Relaxed surfaces of MnAl4NiCo3 (Cmmm)

Miller indices refer to the conventional cell with roughly a = 36.4 Å, b = 4.0 Å, c = 2.9 Å. A slab's termination, or an adsorbate's site, needn't be the most stable one. Unless it was free, the lattice is the bulk crystal's, which may come from another functional.

A (100) slab (16 Al, 12 Co, 4 Mn and 4 Ni atoms, net moment 0.5 μB), relaxed in r2SCAN with the first 24 atoms held:
36
Lattice="2.9083 0 0 0 4.0029 0 0 0 48.6557" pbc="T T F"
Co 1.454 0 13.083
Al 0 2.001 13.084
Al 0 0 15.066
Co 1.454 2.001 15.059
Co 1.454 0 17.045
Al 0 2.001 17.048
Al 0 0 19.014
Ni 1.454 2.001 19.073
Mn 1.454 0 21.179
Mn 0 2.001 21.179
Al 0 0 23.345
Ni 1.454 2.001 23.286
Co 1.454 0 25.314
Al 0 2.001 25.311
Al 0 0 27.293
Co 1.454 2.001 27.3
Co 1.454 0 29.276
Al 0 2.001 29.274
Al 0 0 31.255
Co 1.454 2.001 31.254
Co 1.454 0 33.23
Al 0 2.001 33.237
Al 0 0 35.219
Co 1.454 2.001 35.216
Al 0 0 7.109
Co 1.454 2.001 7.156
Al 0 2.001 9.107
Co 1.454 0 9.151
Al 0 0 11.1
Co 1.454 2.001 11.11
Ni 1.454 0 37.247
Al 0 2.001 37.189
Mn 0 0 39.343
Mn 1.454 2.001 39.378
Ni 1.454 0 41.308
Al 0 2.001 41.63

A (010) slab (48 Al, 36 Co, 12 Mn and 12 Ni atoms), relaxed in r2SCAN:
108
Lattice="2.9083 0 0 0 36.3421 0 0 0 24.2873" pbc="T T F"
Mn 1.454 18.171 6.631
Mn 0 0 6.662
Al 0 8.051 7.146
Al 0 12.001 7.12
Al 0 15.94 7.058
Al 0 20.402 7.058
Al 0 24.341 7.12
Al 0 28.291 7.146
Al 0 4.066 7.188
Co 1.454 6.064 7.215
Co 1.454 10.029 7.186
Co 1.454 13.977 7.155
Co 1.454 22.365 7.155
Co 1.454 26.313 7.186
Co 1.454 30.278 7.215
Al 0 32.276 7.188
Ni 1.454 2.063 7.295
Ni 1.454 34.279 7.295
Mn 1.454 0 8.891
Mn 0 18.171 8.869
Al 0 10.052 9.139
Al 0 14.022 9.1
Ni 1.454 16.074 9.117
Ni 1.454 20.268 9.117
Al 0 22.32 9.1
Al 0 26.29 9.139
Al 0 2.166 9.225
Co 1.454 4.107 9.237
Al 0 6.089 9.177
Co 1.454 8.065 9.198
Co 1.454 12.043 9.162
Co 1.454 24.299 9.162
Co 1.454 28.277 9.198
Al 0 30.254 9.177
Co 1.454 32.235 9.237
Al 0 34.176 9.225
Mn 1.454 18.171 11.028
Mn 0 0 11.109
Co 1.454 10.07 11.142
Al 0 12.052 11.119
Co 1.454 14.047 11.101
Al 0 16.009 11.084
Al 0 20.333 11.084
Co 1.454 22.295 11.101
Al 0 24.29 11.119
Co 1.454 26.272 11.142
Ni 1.454 2.093 11.222
Al 0 4.127 11.203
Co 1.454 6.102 11.184
Al 0 8.087 11.161
Al 0 28.256 11.161
Co 1.454 30.24 11.184
Al 0 32.215 11.203
Ni 1.454 34.249 11.222
Co 1.454 8.101 13.146
Al 0 10.084 13.126
Co 1.454 12.069 13.104
Al 0 14.044 13.085
Ni 1.454 16.078 13.066
Ni 1.454 20.264 13.066
Al 0 22.298 13.085
Co 1.454 24.273 13.104
Al 0 26.258 13.126
Co 1.454 28.242 13.146
Al 0 2.162 13.204
Co 1.454 4.124 13.186
Al 0 6.119 13.168
Mn 0 18.171 13.178
Al 0 30.223 13.168
Co 1.454 32.218 13.186
Al 0 34.18 13.204
Mn 1.454 0 13.259
Co 1.454 6.128 15.126
Al 0 8.119 15.148
Co 1.454 10.106 15.09
Al 0 12.082 15.11
Co 1.454 14.063 15.051
Al 0 16.005 15.062
Al 0 20.337 15.062
Co 1.454 22.279 15.051
Al 0 24.26 15.11
Co 1.454 26.236 15.09
Al 0 28.223 15.148
Co 1.454 30.214 15.126
Ni 1.454 2.097 15.171
Al 0 4.149 15.187
Al 0 32.193 15.187
Ni 1.454 34.245 15.171
Mn 0 0 15.418
Mn 1.454 18.171 15.395
Ni 1.454 16.107 16.991
Ni 1.454 20.235 16.991
Co 1.454 4.194 17.132
Co 1.454 8.142 17.102
Al 0 10.12 17.142
Co 1.454 12.107 17.073
Al 0 14.105 17.1
Al 0 22.238 17.1
Co 1.454 24.235 17.073
Al 0 26.222 17.142
Co 1.454 28.2 17.102
Co 1.454 32.148 17.132
Al 0 2.231 17.229
Al 0 6.17 17.167
Al 0 30.172 17.167
Al 0 34.111 17.229
Mn 0 18.171 17.623
Mn 1.454 0 17.656
